Relaxed surfaces of WTa3N4 (P-6m2)

Miller indices refer to the conventional cell with roughly a = 5.8 Å, c = 2.9 Å. A slab's termination, or an adsorbate's site, needn't be the most stable one. Unless it was free, the lattice is the bulk crystal's, which may come from another functional.

A (10-10) slab (12 N, 9 Ta and 3 W atoms), relaxed in PBEsol with the first 8 atoms held:
24
Lattice="2.8575 0 0 0 5.8173 0 0 0 28.3477" pbc="T T F"
Ta 0 0 12.488
W 0 2.909 12.488
N 1.429 1.465 13.322
N 1.429 4.352 13.322
Ta 0 1.455 15.008
Ta 0 4.363 15.008
N 1.429 2.909 15.847
N 1.429 0 15.86
Ta 0 2.909 7.456
W 0 0 7.562
N 1.429 1.468 8.314
N 1.429 4.349 8.314
Ta 0 1.458 9.967
Ta 0 4.36 9.967
N 1.429 0 10.829
N 1.429 2.909 10.843
W 0 0 17.527
Ta 0 2.909 17.526
N 1.429 1.436 18.344
N 1.429 4.381 18.344
Ta 0 1.452 20.082
Ta 0 4.365 20.082
N 1.429 0 20.691
N 1.429 2.909 20.688

A (11-20) slab (16 N, 12 Ta and 4 W atoms), relaxed in PBEsol:
32
Lattice="2.8575 0 0 0 10.0758 0 0 0 26.5568" pbc="T T F"
N 1.429 6.034 7.641
Ta 0 7.54 7.588
Ta 0 5.022 8.889
N 1.429 3.485 9.031
N 1.429 8.359 9.005
W 0 9.946 9.01
Ta 0 2.527 10.257
N 1.429 0.836 10.364
N 1.429 5.851 10.423
Ta 0 7.532 10.428
N 1.429 3.358 11.793
W 0 5.029 11.824
Ta 0 10.073 11.821
N 1.429 8.387 11.877
Ta 0 2.513 13.239
N 1.429 0.834 13.279
N 1.429 5.872 13.278
Ta 0 7.551 13.318
N 1.429 3.35 14.68
Ta 0 5.035 14.736
W 0 10.066 14.733
N 1.429 8.396 14.764
N 1.429 0.814 16.134
Ta 0 2.494 16.129
N 1.429 5.873 16.193
Ta 0 7.565 16.3
W 0 4.908 17.547
N 1.429 8.522 17.526
N 1.429 3.321 17.552
Ta 0 10.06 17.668
N 1.429 0.996 18.916
Ta 0 2.502 18.969

A (21-30) slab (24 N, 18 Ta and 6 W atoms), relaxed in PBEsol with the first 20 atoms held:
48
Lattice="2.8575 0 0 0 15.3911 0 0 0 27.6069" pbc="T T F"
N 1.429 6.588 11.566
N 1.429 14.292 11.576
Ta 0 3.298 12.211
W 0 10.994 12.211
N 1.429 1.645 12.54
N 1.429 9.357 12.526
Ta 0 6.046 13.163
Ta 0 13.742 13.162
N 1.429 4.397 13.48
N 1.429 12.085 13.471
W 0 1.099 14.115
Ta 0 8.795 14.115
N 1.429 7.142 14.444
N 1.429 14.854 14.43
Ta 0 3.848 15.067
Ta 0 11.543 15.067
N 1.429 2.19 15.375
N 1.429 9.894 15.384
W 0 6.596 16.019
Ta 0 14.292 16.019
Ta 0 12.676 7.562
N 1.429 11.217 7.912
W 0 15.366 8.499
N 1.429 13.784 8.771
Ta 0 10.439 9.333
Ta 0 2.769 9.353
N 1.429 1.124 9.698
N 1.429 8.957 9.773
Ta 0 13.204 10.334
W 0 5.408 10.409
N 1.429 3.8 10.65
N 1.429 11.548 10.668
Ta 0 8.242 11.159
Ta 0 0.563 11.257
N 1.429 4.962 16.32
N 1.429 12.632 16.325
Ta 0 9.307 16.947
Ta 0 1.614 17.001
N 1.429 0.062 17.087
N 1.429 7.648 17.254
W 0 11.948 17.865
Ta 0 4.353 17.956
N 1.429 2.799 18.06
N 1.429 10.383 18.188
Ta 0 7.081 18.893
N 1.429 5.535 19.014
Ta 0 9.811 19.724
N 1.429 8.315 19.935

A (40-41) slab (36 N, 27 Ta and 9 W atoms), relaxed in PBEsol with the first 32 atoms held:
72
Lattice="5.8173 0 0 2.9086 12.4909 0 0 0 25.4767" pbc="T T F"
Ta 1.454 1.599 10.908
Ta 4.363 1.599 10.908
Ta 2.909 7.844 10.907
W 5.817 7.844 10.908
N 4.374 6.201 11.094
N 7.26 6.201 11.094
N 2.909 12.444 11.1
N 5.817 12.439 11.112
Ta 1.454 4.213 12.061
Ta 4.363 4.213 12.061
Ta 2.909 10.459 12.06
W 5.817 10.459 12.06
N 4.374 8.816 12.247
N 7.26 8.816 12.247
N 2.909 2.562 12.264
N 5.817 2.568 12.252
W 2.909 0.583 13.213
Ta 5.817 0.583 13.212
Ta 4.363 6.828 13.213
Ta 7.271 6.828 13.213
N 2.909 5.177 13.417
N 5.817 5.182 13.405
N 4.374 11.43 13.399
N 7.26 11.43 13.399
W 2.909 3.198 14.365
Ta 5.817 3.198 14.365
Ta 4.363 9.443 14.366
Ta 7.271 9.443 14.366
N 1.465 1.554 14.552
N 4.352 1.554 14.552
N 2.909 7.792 14.569
N 5.817 7.797 14.557
Ta 5.817 12.344 7.542
W 2.909 12.379 7.635
N 4.351 10.864 7.738
N 7.284 10.864 7.738
Ta 2.909 2.594 8.596
W 5.817 2.562 8.682
Ta 4.361 8.82 8.659
Ta 7.273 8.82 8.659
N 1.473 0.941 8.823
N 4.344 0.941 8.823
N 2.909 7.308 8.857
N 5.817 7.28 8.923
W 5.817 5.216 9.741
Ta 2.909 5.267 9.669
Ta 4.368 11.454 9.776
Ta 7.267 11.454 9.776
N 1.46 3.604 9.949
N 4.358 3.604 9.949
N 2.909 9.805 9.977
N 5.817 9.793 9.99
W 2.909 5.818 15.478
Ta 5.817 5.827 15.481
Ta 4.362 12.033 15.602
Ta 7.272 12.033 15.602
N 1.472 4.17 15.672
N 4.346 4.17 15.672
N 2.909 10.322 15.69
N 5.817 10.346 15.696
W 2.909 8.366 16.601
N 2.909 0.607 16.701
N 5.817 0.605 16.706
Ta 1.456 2.179 16.714
Ta 4.361 2.179 16.714
Ta 5.817 8.407 16.655
N 4.343 6.73 16.779
N 7.291 6.73 16.779
Ta 1.461 4.831 17.743
Ta 4.357 4.831 17.743
N 2.909 3.295 17.802
N 5.817 3.305 17.803
